Relaxed surfaces of NaIrB (Fmmm)

Miller indices refer to the conventional cell with roughly a = 5.3 Å, b = 6.6 Å, c = 10.2 Å. A slab's termination, or an adsorbate's site, needn't be the most stable one. Unless it was free, the lattice is the bulk crystal's, which may come from another functional.

A (001) slab (4 B, 4 Ir and 4 Na atoms), relaxed in RPBE:
12
Lattice="4.2512 0 0 -0.8572 4.1639 0 0 0 25.1943" pbc="T T F"
Na 0.889 1.09 7.567
B 2.763 3.39 9.891
Ir 2.74 1.168 10.025
Ir 0.591 2.92 10.025
B 0.552 0.677 10.076
Na 2.644 3.244 12.503
Na 0.947 1.162 12.691
B 2.249 2.759 15.119
Ir 3.146 0.838 15.17
Ir 0.186 3.25 15.17
B 1.066 1.308 15.304
Na 2.586 3.172 17.627

A (001) slab with C added as an adsorbate (12 B, 1 C, 12 Ir and 12 Na atoms), relaxed in RPBE with the first 21 atoms held:
37
Lattice="-5.1084 4.1639 0 -2.5368 -8.3277 0 0 0 25.1943" pbc="T T F"
Na -6.756 -3.073 6.317
Na -2.505 -3.073 6.317
Na -3.362 1.09 6.317
B -4.025 -4.938 8.641
B -4.882 -0.774 8.641
B -0.631 -0.774 8.641
Ir -1.945 -5.408 8.775
B -7.093 -3.487 8.826
B -2.842 -3.487 8.826
Ir -4.905 -2.996 8.775
Ir -2.803 -1.244 8.775
B -3.699 0.677 8.826
Ir -5.762 1.168 8.775
Ir -1.511 1.168 8.775
Ir -3.66 2.92 8.775
Na -4.144 -5.084 11.253
Na -5.001 -0.92 11.253
Na -0.75 -0.92 11.253
Na -6.698 -3.002 11.441
Na -2.447 -3.002 11.441
Na -3.304 1.162 11.441
Ir -6.254 -5.083 13.785
B -4.276 -5.665 13.903
Ir -2.159 -5.066 13.858
Ir -2.985 -1.049 13.871
Ir -5.062 0.806 13.923
Ir -3.381 -7.59 13.991
B -6.397 -2.892 14.034
B -2.015 -2.883 14.041
B -5.151 -1.366 13.959
B -0.849 -1.436 13.952
B -2.923 1.222 14.005
Ir -4.308 -3.34 14.718
Na -3.266 -5.73 16.506
C -4.407 -3.376 16.456
Na -4.09 -0.67 16.499
Na -4.51 3.522 16.454

A (001) slab with C added as an adsorbate (12 B, 1 C, 12 Ir and 12 Na atoms), relaxed in RPBE with the first 21 atoms held:
37
Lattice="-5.1084 4.1639 0 -2.5368 -8.3277 0 0 0 25.1943" pbc="T T F"
Na -6.756 -3.073 6.317
Na -2.505 -3.073 6.317
Na -3.362 1.09 6.317
B -4.025 -4.938 8.641
B -4.882 -0.774 8.641
B -0.631 -0.774 8.641
Ir -1.945 -5.408 8.775
B -7.093 -3.487 8.826
B -2.842 -3.487 8.826
Ir -4.905 -2.996 8.775
Ir -2.803 -1.244 8.775
B -3.699 0.677 8.826
Ir -5.762 1.168 8.775
Ir -1.511 1.168 8.775
Ir -3.66 2.92 8.775
Na -4.144 -5.084 11.253
Na -5.001 -0.92 11.253
Na -0.75 -0.92 11.253
Na -6.698 -3.002 11.441
Na -2.447 -3.002 11.441
Na -3.304 1.162 11.441
B -4.583 -5.608 13.796
B -5.467 -1.372 13.813
Ir -2.438 -5.056 13.858
B -1.235 -1.44 13.91
Ir -3.299 -0.961 13.906
Ir -5.422 0.823 13.927
Ir -1.225 0.812 13.885
Ir -4.573 -3.343 13.971
B -2.395 -2.869 14.043
Ir -4.13 3.186 14.024
B -3.282 1.25 14.05
B -6.753 -2.742 14.444
C -6.064 -3.679 15.427
Na -4.333 -5.26 16.355
Na -5.244 -1.337 16.36
Na -0.599 -0.667 16.456

A (001) slab (12 B, 12 Ir and 12 Na atoms), relaxed in RPBE with the first 21 atoms held:
36
Lattice="-5.1084 4.1639 0 -2.5368 -8.3277 0 0 0 25.1943" pbc="T T F"
Na -6.756 -3.073 6.317
Na -2.505 -3.073 6.317
Na -3.362 1.09 6.317
B -4.025 -4.938 8.641
B -4.882 -0.774 8.641
B -0.631 -0.774 8.641
Ir -1.945 -5.408 8.775
B -7.093 -3.487 8.826
B -2.842 -3.487 8.826
Ir -4.905 -2.996 8.775
Ir -2.803 -1.244 8.775
B -3.699 0.677 8.826
Ir -5.762 1.168 8.775
Ir -1.511 1.168 8.775
Ir -3.66 2.92 8.775
Na -4.144 -5.084 11.253
Na -5.001 -0.92 11.253
Na -0.75 -0.92 11.253
Na -6.698 -3.002 11.441
Na -2.447 -3.002 11.441
Na -3.304 1.162 11.441
B -4.522 -5.626 13.864
Ir -2.327 -5.124 13.915
Ir -4.472 -3.378 13.921
B -5.378 -1.463 13.867
B -1.125 -1.461 13.862
Ir -3.186 -0.961 13.914
Ir -5.33 0.787 13.925
Ir -1.079 0.788 13.927
Ir -4.044 3.206 13.914
B -6.544 -2.894 14.057
B -2.294 -2.893 14.052
B -3.151 1.272 14.057
Na -4.151 -5.252 16.369
Na -5.005 -1.081 16.375
Na -0.774 -1.104 16.37

A (001) slab with CH3 added as an adsorbate (12 B, 1 C, 3 H, 12 Ir and 12 Na atoms), relaxed in RPBE with the first 21 atoms held:
40
Lattice="-5.1084 4.1639 0 -2.5368 -8.3277 0 0 0 25.1943" pbc="T T F"
Na -6.756 -3.073 6.317
Na -2.505 -3.073 6.317
Na -3.362 1.09 6.317
B -4.025 -4.938 8.641
B -4.882 -0.774 8.641
B -0.631 -0.774 8.641
Ir -1.945 -5.408 8.775
B -7.093 -3.487 8.826
B -2.842 -3.487 8.826
Ir -4.905 -2.996 8.775
Ir -2.803 -1.244 8.775
B -3.699 0.677 8.826
Ir -5.762 1.168 8.775
Ir -1.511 1.168 8.775
Ir -3.66 2.92 8.775
Na -4.144 -5.084 11.253
Na -5.001 -0.92 11.253
Na -0.75 -0.92 11.253
Na -6.698 -3.002 11.441
Na -2.447 -3.002 11.441
Na -3.304 1.162 11.441
Ir -4.5 -3.253 13.829
B -5.401 -1.334 13.848
B -4.533 -5.52 13.931
Ir -3.195 -0.854 13.898
Ir -5.336 0.885 13.924
Ir -1.093 0.887 13.934
Ir -4.056 3.3 13.884
Ir -2.36 -5.006 13.975
B -6.565 -2.777 13.984
B -1.134 -1.35 13.992
B -2.301 -2.781 14.055
B -3.168 1.373 14.051
Na -5.021 -1.203 16.397
Na -4.138 -4.412 16.456
Na -7.289 -3.851 16.501
C -5.485 -3.059 18.26
H -4.504 -2.688 18.636
H -6.205 -2.313 18.663
H -5.668 -3.948 18.9

A (001) slab with H added as an adsorbate (12 B, 1 H, 12 Ir and 12 Na atoms), relaxed in RPBE with the first 21 atoms held:
37
Lattice="-5.1084 4.1639 0 -2.5368 -8.3277 0 0 0 25.1943" pbc="T T F"
Na -6.756 -3.073 6.317
Na -2.505 -3.073 6.317
Na -3.362 1.09 6.317
B -4.025 -4.938 8.641
B -4.882 -0.774 8.641
B -0.631 -0.774 8.641
Ir -1.945 -5.408 8.775
B -7.093 -3.487 8.826
B -2.842 -3.487 8.826
Ir -4.905 -2.996 8.775
Ir -2.803 -1.244 8.775
B -3.699 0.677 8.826
Ir -5.762 1.168 8.775
Ir -1.511 1.168 8.775
Ir -3.66 2.92 8.775
Na -4.144 -5.084 11.253
Na -5.001 -0.92 11.253
Na -0.75 -0.92 11.253
Na -6.698 -3.002 11.441
Na -2.447 -3.002 11.441
Na -3.304 1.162 11.441
Ir -5.351 0.92 13.824
Ir -3.614 -7.432 13.926
Ir -6.58 -5.009 13.897
Ir -2.334 -5.018 13.887
Ir -4.48 -3.268 13.935
B -5.383 -1.345 13.948
B -1.142 -1.326 13.858
B -4.52 -5.504 13.995
B -2.306 -2.765 13.981
Ir -3.211 -0.831 13.977
B -6.553 -2.778 14.053
B -3.15 1.394 14.054
Na -0.744 -1.092 16.413
Na -3.019 -3.786 16.495
Na -4.855 -0.142 16.476
H -1.21 -3.006 17.628

A (001) slab with H added as an adsorbate (12 B, 1 H, 12 Ir and 12 Na atoms), relaxed in RPBE with the first 21 atoms held:
37
Lattice="-5.1084 4.1639 0 -2.5368 -8.3277 0 0 0 25.1943" pbc="T T F"
Na -6.756 -3.073 6.317
Na -2.505 -3.073 6.317
Na -3.362 1.09 6.317
B -4.025 -4.938 8.641
B -4.882 -0.774 8.641
B -0.631 -0.774 8.641
Ir -1.945 -5.408 8.775
B -7.093 -3.487 8.826
B -2.842 -3.487 8.826
Ir -4.905 -2.996 8.775
Ir -2.803 -1.244 8.775
B -3.699 0.677 8.826
Ir -5.762 1.168 8.775
Ir -1.511 1.168 8.775
Ir -3.66 2.92 8.775
Na -4.144 -5.084 11.253
Na -5.001 -0.92 11.253
Na -0.75 -0.92 11.253
Na -6.698 -3.002 11.441
Na -2.447 -3.002 11.441
Na -3.304 1.162 11.441
Ir -2.329 -5.05 13.905
Ir -4.476 -3.3 13.905
B -5.379 -1.384 13.919
B -1.119 -1.373 13.856
Ir -3.183 -0.879 13.894
Ir -5.327 0.869 13.894
Ir -1.074 0.866 13.911
Ir -4.044 3.287 13.911
B -4.516 -5.541 13.989
B -2.291 -2.811 13.991
B -6.546 -2.816 14.052
B -3.142 1.36 14.055
Na -0.938 -1.151 16.435
Na -4.677 -0.522 16.432
Na -3.177 -3.898 16.519
H -2.048 -2.513 17.771

A (001) slab with H added as an adsorbate (12 B, 1 H, 12 Ir and 12 Na atoms), relaxed in RPBE with the first 21 atoms held:
37
Lattice="-5.1084 4.1639 0 -2.5368 -8.3277 0 0 0 25.1943" pbc="T T F"
Na -6.756 -3.073 6.317
Na -2.505 -3.073 6.317
Na -3.362 1.09 6.317
B -4.025 -4.938 8.641
B -4.882 -0.774 8.641
B -0.631 -0.774 8.641
Ir -1.945 -5.408 8.775
B -7.093 -3.487 8.826
B -2.842 -3.487 8.826
Ir -4.905 -2.996 8.775
Ir -2.803 -1.244 8.775
B -3.699 0.677 8.826
Ir -5.762 1.168 8.775
Ir -1.511 1.168 8.775
Ir -3.66 2.92 8.775
Na -4.144 -5.084 11.253
Na -5.001 -0.92 11.253
Na -0.75 -0.92 11.253
Na -6.698 -3.002 11.441
Na -2.447 -3.002 11.441
Na -3.304 1.162 11.441
B -4.616 -5.489 13.886
Ir -4.539 -3.255 13.877
B -5.433 -1.335 13.939
B -1.219 -1.314 13.856
Ir -3.282 -0.814 13.922
Ir -5.429 0.938 13.901
Ir -1.172 0.935 13.894
Ir -4.14 3.345 13.923
B -3.25 1.409 14.033
B -6.614 -2.789 14.079
B -2.387 -2.734 14.068
Ir -2.385 -5.011 14.213
H -2.312 -5.093 15.825
Na -4.707 -5.02 16.403
Na -1 -0.789 16.375
Na -4.976 -0.511 16.436

A (001) slab with CO added as an adsorbate (12 B, 1 C, 12 Ir, 12 Na and 1 O atoms), relaxed in RPBE with the first 21 atoms held:
38
Lattice="-5.1084 4.1639 0 -2.5368 -8.3277 0 0 0 25.1943" pbc="T T F"
Na -6.756 -3.073 6.317
Na -2.505 -3.073 6.317
Na -3.362 1.09 6.317
B -4.025 -4.938 8.641
B -4.882 -0.774 8.641
B -0.631 -0.774 8.641
Ir -1.945 -5.408 8.775
B -7.093 -3.487 8.826
B -2.842 -3.487 8.826
Ir -4.905 -2.996 8.775
Ir -2.803 -1.244 8.775
B -3.699 0.677 8.826
Ir -5.762 1.168 8.775
Ir -1.511 1.168 8.775
Ir -3.66 2.92 8.775
Na -4.144 -5.084 11.253
Na -5.001 -0.92 11.253
Na -0.75 -0.92 11.253
Na -6.698 -3.002 11.441
Na -2.447 -3.002 11.441
Na -3.304 1.162 11.441
Ir -4.433 -3.345 13.825
B -4.697 -5.479 13.87
B -1.188 -1.352 13.934
Ir -5.407 0.882 13.922
Ir -4.193 3.381 13.894
B -6.464 -2.827 14.03
B -5.332 -1.353 13.951
Ir -3.236 -0.845 13.956
B -2.346 -2.782 14.083
Ir -1.237 0.964 14.125
B -3.318 1.387 14.068
Ir -2.285 -5.085 14.307
C -3.008 -6.325 15.649
Na -4.928 -4.615 16.453
Na -1.199 -0.731 16.518
Na -5.197 -0.544 16.489
O -3.055 -6.469 16.884

A (001) slab with CO added as an adsorbate (12 B, 1 C, 12 Ir, 12 Na and 1 O atoms), relaxed in RPBE with the first 21 atoms held:
38
Lattice="-5.1084 4.1639 0 -2.5368 -8.3277 0 0 0 25.1943" pbc="T T F"
Na -6.756 -3.073 6.317
Na -2.505 -3.073 6.317
Na -3.362 1.09 6.317
B -4.025 -4.938 8.641
B -4.882 -0.774 8.641
B -0.631 -0.774 8.641
Ir -1.945 -5.408 8.775
B -7.093 -3.487 8.826
B -2.842 -3.487 8.826
Ir -4.905 -2.996 8.775
Ir -2.803 -1.244 8.775
B -3.699 0.677 8.826
Ir -5.762 1.168 8.775
Ir -1.511 1.168 8.775
Ir -3.66 2.92 8.775
Na -4.144 -5.084 11.253
Na -5.001 -0.92 11.253
Na -0.75 -0.92 11.253
Na -6.698 -3.002 11.441
Na -2.447 -3.002 11.441
Na -3.304 1.162 11.441
Ir -6.331 -5.116 13.827
B -0.896 -1.466 13.848
Ir -3.397 -7.57 13.944
B -4.306 -5.649 13.924
Ir -2.135 -5.11 13.85
Ir -2.975 -1 13.864
Ir -5.097 0.781 13.933
B -5.167 -1.42 13.965
B -2.929 1.242 14.009
B -6.375 -2.902 14.05
B -2.047 -2.897 14.058
Ir -4.286 -3.358 14.572
Na -5.302 3.026 16.336
Na -3.346 -5.816 16.433
C -4.406 -3.213 16.38
Na -4.176 -0.513 16.483
O -4.582 -2.836 17.52

A (001) slab (6 B, 6 Ir and 6 Na atoms), relaxed in r2SCAN:
18
Lattice="4.2059 0 0 -0.8522 4.1186 0 0 0 30.0201" pbc="T T F"
Na 0.876 1.075 7.56
B 2.704 3.321 9.839
B 0.519 0.637 10.006
Ir 2.684 1.126 9.972
Ir 0.559 2.856 9.972
Na 2.572 3.159 12.422
Na 0.894 1.098 12.506
Ir 3.19 0.916 15.01
B 1.139 1.399 15.01
B 2.305 2.83 15.01
Ir 0.251 3.309 15.01
Na 0.894 1.098 17.514
Na 2.572 3.159 17.598
B 0.519 0.637 20.014
Ir 2.684 1.126 20.048
Ir 0.559 2.856 20.048
B 2.704 3.321 20.181
Na 0.876 1.075 22.46

A (001) slab (6 B, 6 Ir and 6 Na atoms), relaxed in r2SCAN with the first 6 atoms held:
18
Lattice="4.2059 0 0 -0.8522 4.1186 0 0 0 27.4867" pbc="T T F"
Na 0.838 1.03 12.477
Na 2.515 3.089 12.477
Ir 3.147 0.863 15.01
B 1.097 1.347 15.01
B 2.257 2.772 15.01
Ir 0.207 3.256 15.01
Na 0.841 1.032 7.442
Na 2.513 3.086 7.442
B 0.582 0.714 9.946
Ir 2.738 1.195 9.926
Ir 0.616 2.923 9.926
B 2.772 3.404 9.946
Na 0.833 1.023 17.587
Na 2.52 3.095 17.587
Ir 2.738 1.195 20.001
Ir 0.615 2.924 20.001
B 0.582 0.715 20.145
B 2.772 3.404 20.145
